Relaxed point defects in Na2SnSi3O9 (P63/m)

Each is one defect in a periodic cell, named by the atoms that it adds and removes. Nearby atoms may have rearranged, and its site needn't be the most stable one. Unless it was free, the lattice is the bulk crystal's, which may come from another functional.

Sn in place of one Si atom (Na12O54Si17Sn7, charge -1, atomic moments summing to 0.7 μB), loosely relaxed in r2SCAN:
90
Lattice="0 0 10.0339 9.8945 5.7126 0 0 11.4251 0" pbc="T T T"
Sn 6.589 11.461 0.023
Na 3.471 9.508 0.527
O 1.947 11.276 0.57
Na 6.572 15.213 0.592
Na 0.172 3.61 0.686
O 2.375 4.412 1.14
O 5.025 5.6 1.13
O 9.148 7.16 1.12
O 2.594 7.313 1.134
O 5.732 9.972 1.132
O 8.326 11.341 1.133
O 5.828 12.977 1.147
O 8.945 15.707 1.111
O 1.587 2.442 2.51
O 4.209 3.023 2.51
Si 2.692 3.628 2.511
O 7.117 6.131 2.513
O 0.54 6.257 2.505
Si 5.487 6.283 2.51
Si 8.339 7.212 2.51
Si 1.752 7.356 2.506
O 5.163 7.885 2.513
O 7.651 8.71 2.514
O 1.012 8.827 2.502
Si 6.099 9.23 2.51
Sn 1.8 11.835 2.51
O 3.833 11.824 2.52
Si 8.797 12.036 2.506
Si 4.946 12.978 2.512
O 8.422 13.627 2.497
Si 9.328 14.993 2.503
O 2.373 4.41 3.882
O 5.02 5.597 3.885
O 9.152 7.156 3.898
O 2.592 7.313 3.88
O 5.732 9.978 3.885
O 8.33 11.35 3.886
O 5.836 12.984 3.871
O 8.945 15.698 3.9
Na 0.162 3.616 4.319
Na 6.574 3.798 4.428
O 1.937 11.268 4.447
Na 3.472 9.512 4.486
Sn 3.32 5.763 5.026
Sn 6.591 11.466 4.995
Sn 0.016 11.355 5.108
Na 3.149 13.038 5.539
Na 6.708 7.688 5.603
Na 9.826 13.27 5.565
O 4.319 7.159 6.142
O 4.87 11.522 6.144
O 7.507 12.878 6.149
O 0.841 1.494 6.172
O 4.02 4.208 6.153
O 8.155 5.821 6.154
O 1.605 5.905 6.155
O 0.644 9.753 6.215
O 7.333 9.975 6.154
Si 0.496 2.261 7.527
O 1.423 3.609 7.513
Si 4.842 4.128 7.529
Si 7.682 5.129 7.527
Si 1.123 5.209 7.522
O 6.052 5.236 7.537
Si 3.931 7.884 7.525
O 2.367 8.329 7.527
O 8.831 8.456 7.521
O 4.818 9.255 7.525
Si 1.565 9.749 7.525
Si 8.167 9.951 7.524
Si 4.407 10.836 7.524
O 2.753 10.896 7.523
O 9.376 11.056 7.525
Si 7.121 13.611 7.529
O 5.559 14.079 7.528
O 8.026 14.966 7.533
O 0.65 9.759 8.84
O 0.845 1.52 8.896
O 4.015 4.201 8.902
O 8.17 5.834 8.887
O 1.606 5.897 8.894
O 4.318 7.158 8.908
O 7.333 9.973 8.894
O 4.87 11.52 8.906
O 7.506 12.876 8.907
Na 6.713 7.685 9.449
Na 3.164 13.051 9.517
Na 9.829 13.271 9.48
Sn 0.023 11.364 9.944
Sn 3.321 5.761 10.026

One Na vacancy (Na31O144Si48Sn16, charge -1), relaxed in r2SCAN:
239
Lattice="-6.5963 -11.4251 0 -13.1926 0 0 0 0 -20.0679" pbc="T T T"
Na -13.267 -7.663 -19.65
Na -9.817 -1.966 -19.65
Na -3.299 -1.817 -19.645
O -7.324 -10.26 -18.952
O -13.927 -9.907 -18.959
O -17.134 -6.934 -18.956
O -8.514 -5.665 -18.956
O -7.543 -1.394 -18.959
O -4.914 -0.122 -18.958
O -11.057 -7.037 -18.859
O -14.538 -5.452 -18.936
O -11.094 -4.157 -18.937
O -3.857 -4.044 -18.857
O -13.939 -1.821 -18.937
O -11.461 -0.351 -18.857
O -17.852 -9.239 -18.071
O -8.963 -8.485 -18.073
O -6.159 -5.133 -18.073
Si -17.594 -10.803 -17.661
Si -8.207 -9.897 -17.677
Si -17.008 -7.877 -17.678
Si -10.445 -7.924 -17.662
Si -7.76 -5.081 -17.679
Si -4.933 -4.128 -17.662
O -9.423 -10.992 -17.575
Si -11.053 -10.849 -17.59
Si -14.759 -9.863 -17.589
O -15.452 -8.382 -17.57
O -8.101 -3.481 -17.578
Si -7.163 -2.14 -17.592
O -15.967 -10.97 -17.543
O -11.405 -9.249 -17.544
O -5.601 -2.634 -17.548
Si -14.349 -5.069 -17.376
Si -11.521 -4.184 -17.377
Si -13.701 -2.178 -17.377
O -12.736 -5.251 -17.057
O -14.665 -3.484 -17.057
O -12.17 -2.697 -17.057
O -15.056 -5.986 -16.276
O -10.372 -4.336 -16.278
O -0.951 -1.106 -16.277
O -18.1 -11.159 -16.162
O -13.917 -9.893 -16.217
O -7.492 -9.684 -16.242
O -4.36 -7.36 -16.245
O -10.501 -7.307 -16.163
O -7.933 -5.806 -16.244
O -4.372 -4.386 -16.161
O -7.557 -1.402 -16.217
O -4.899 -0.136 -16.216
Na -13.118 -7.641 -15.8
Na -3.357 -1.952 -15.801
Na -9.909 -1.833 -15.8
Na -6.596 -7.617 -15.482
Sn -6.655 -11.159 -15.072
Sn -3.499 -5.9 -15.072
Sn -9.629 -5.794 -15.072
Sn -6.594 -0.002 -15.094
Na -16.601 -9.607 -14.598
Na -9.912 -9.394 -14.598
Na -6.471 -3.861 -14.598
Na -13.194 -3.808 -14.424
O -14.89 -11.305 -13.966
O -12.232 -10.019 -13.964
O -5.848 -1.536 -13.966
O -8.324 -11.102 -13.868
O -5.818 -9.664 -13.913
O -15.906 -7.376 -13.868
O -8.751 -7.266 -13.913
O -5.211 -5.924 -13.913
O -11.311 -5.639 -13.93
O -15.716 -4.521 -13.929
O -8.743 -4.375 -13.869
O -12.543 -1.268 -13.93
O -13.631 -6.233 -13.02
O -10.87 -2.98 -13.019
O -1.875 -2.217 -13.018
Si -14.85 -7.274 -12.656
Si -12.02 -6.333 -12.673
Si -2.768 -3.562 -12.671
Si -9.36 -3.515 -12.654
Si -11.59 -1.535 -12.672
Si -2.167 -0.641 -12.654
Si -12.598 -9.268 -12.594
O -14.151 -8.755 -12.557
O -11.659 -7.924 -12.635
O -4.326 -3.077 -12.627
O -8.426 -2.169 -12.551
Si -5.02 -1.592 -12.592
Si -8.758 -0.568 -12.592
O -3.799 -0.503 -12.553
O -10.391 -0.427 -12.631
Si -6.073 -9.255 -12.368
Si -8.271 -7.251 -12.368
Si -5.436 -6.35 -12.368
O -7.61 -8.74 -12.085
O -5.113 -7.939 -12.085
O -7.056 -6.177 -12.084
O -14.895 -11.282 -11.226
O -18.823 -10.299 -11.242
O -12.213 -10.018 -11.224
O -9.396 -7.113 -11.242
O -15.435 -7.043 -11.161
O -11.834 -5.633 -11.223
O -4.752 -5.445 -11.241
O -15.444 -4.077 -11.224
O -9.268 -4.141 -11.161
O -12.291 -1.724 -11.224
O -5.866 -1.547 -11.226
O -1.672 -0.247 -11.161
Na -9.814 -9.615 -10.722
Na -16.448 -9.406 -10.725
Na -6.715 -3.828 -10.724
Na -13.189 -3.811 -10.414
Sn -13.189 -11.424 -10.1
Sn -10.141 -5.642 -10.048
Sn -16.299 -5.536 -10.047
Sn -13.128 -0.254 -10.047
Na -13.324 -7.561 -9.528
Na -9.87 -2.046 -9.53
Na -3.181 -1.813 -9.519
Na -6.595 -7.617 -9.343
O -13.943 -9.901 -8.964
O -7.536 -1.413 -8.963
O -4.896 -0.108 -8.964
O -7.269 -10.145 -8.928
O -4.068 -6.94 -8.928
O -8.444 -5.773 -8.928
O -14.574 -5.512 -8.899
O -11.024 -4.159 -8.9
O -13.972 -1.758 -8.898
O -11.038 -7.037 -8.836
O -3.866 -4.061 -8.836
O -11.471 -0.332 -8.837
O -17.907 -9.227 -7.994
O -8.926 -8.442 -7.995
O -6.139 -5.187 -7.996
Si -8.204 -9.886 -7.651
Si -17.016 -7.879 -7.65
Si -7.751 -5.089 -7.652
O -9.404 -10.994 -7.611
Si -11.039 -10.851 -7.578
Si -17.613 -10.802 -7.619
Si -14.763 -9.851 -7.579
O -15.457 -8.364 -7.613
Si -10.436 -7.907 -7.619
Si -4.922 -4.145 -7.62
O -8.11 -3.496 -7.618
O -5.616 -2.659 -7.55
Si -7.171 -2.151 -7.58
O -15.98 -10.943 -7.549
O -11.376 -9.251 -7.545
Si -14.347 -5.08 -7.353
Si -11.51 -4.177 -7.353
Si -13.711 -2.172 -7.352
O -12.726 -5.249 -7.076
O -14.668 -3.49 -7.077
O -12.174 -2.689 -7.078
O -13.912 -9.888 -6.217
O -7.475 -9.701 -6.22
O -4.347 -7.342 -6.219
O -15.031 -5.988 -6.232
O -7.954 -5.81 -6.22
O -10.381 -4.314 -6.233
O -7.565 -1.399 -6.216
O -0.963 -1.127 -6.231
O -4.9 -0.145 -6.216
O -18.105 -11.195 -6.128
O -10.531 -7.285 -6.127
O -4.339 -4.373 -6.127
Na -13.14 -7.625 -5.668
Na -9.914 -1.858 -5.656
Na -3.324 -1.945 -5.661
Na -6.596 -7.617 -5.357
Sn -6.595 -0.002 -5.066
Sn -6.661 -11.171 -5.029
Sn -3.482 -5.9 -5.029
Sn -9.635 -5.781 -5.029
Na -16.606 -9.636 -4.387
Na -9.951 -9.346 -4.389
Na -6.414 -3.854 -4.391
Na -13.193 -3.809 -4.291
O -14.881 -11.294 -3.935
O -12.231 -10.032 -3.934
O -5.832 -9.676 -3.876
O -8.751 -7.245 -3.877
O -5.192 -5.933 -3.877
O -11.304 -5.619 -3.879
O -15.701 -4.534 -3.88
O -5.865 -1.529 -3.933
O -12.564 -1.273 -3.88
O -8.331 -11.091 -3.838
O -15.91 -7.381 -3.835
O -8.731 -4.376 -3.836
O -13.624 -6.248 -3.04
O -10.858 -2.966 -3.039
O -1.893 -2.212 -3.039
Si -12.595 -9.278 -2.556
O -14.144 -8.753 -2.557
O -11.651 -7.934 -2.643
Si -14.843 -7.278 -2.631
Si -12.023 -6.347 -2.648
Si -9.356 -3.506 -2.63
Si -2.779 -3.549 -2.647
O -4.339 -3.079 -2.638
O -8.431 -2.161 -2.552
Si -5.032 -1.589 -2.554
Si -11.575 -1.531 -2.647
Si -8.753 -0.558 -2.555
Si -2.176 -0.64 -2.631
O -3.803 -0.51 -2.554
O -10.388 -0.415 -2.639
Si -6.096 -9.265 -2.328
Si -8.265 -7.224 -2.329
Si -5.414 -6.367 -2.329
O -7.63 -8.73 -2.083
O -5.108 -7.962 -2.082
O -7.036 -6.163 -2.081
O -14.896 -11.322 -1.172
O -18.858 -10.318 -1.211
O -12.252 -9.996 -1.169
O -9.394 -7.072 -1.213
O -11.876 -5.665 -1.187
O -4.717 -5.466 -1.212
O -15.453 -4.021 -1.187
O -12.242 -1.746 -1.187
O -5.827 -1.527 -1.169
O -15.405 -7.004 -1.139
O -9.315 -4.131 -1.138
O -1.654 -0.29 -1.14
Na -9.192 -9.424 -0.415
Na -16.912 -8.976 -0.416
Na -6.849 -4.459 -0.414
Na -13.191 -3.809 -0.331
Sn -13.192 -11.424 -0.053
Sn -10.187 -5.631 -0.01
Sn -16.267 -5.502 -0.008
Sn -13.114 -0.299 -0.009
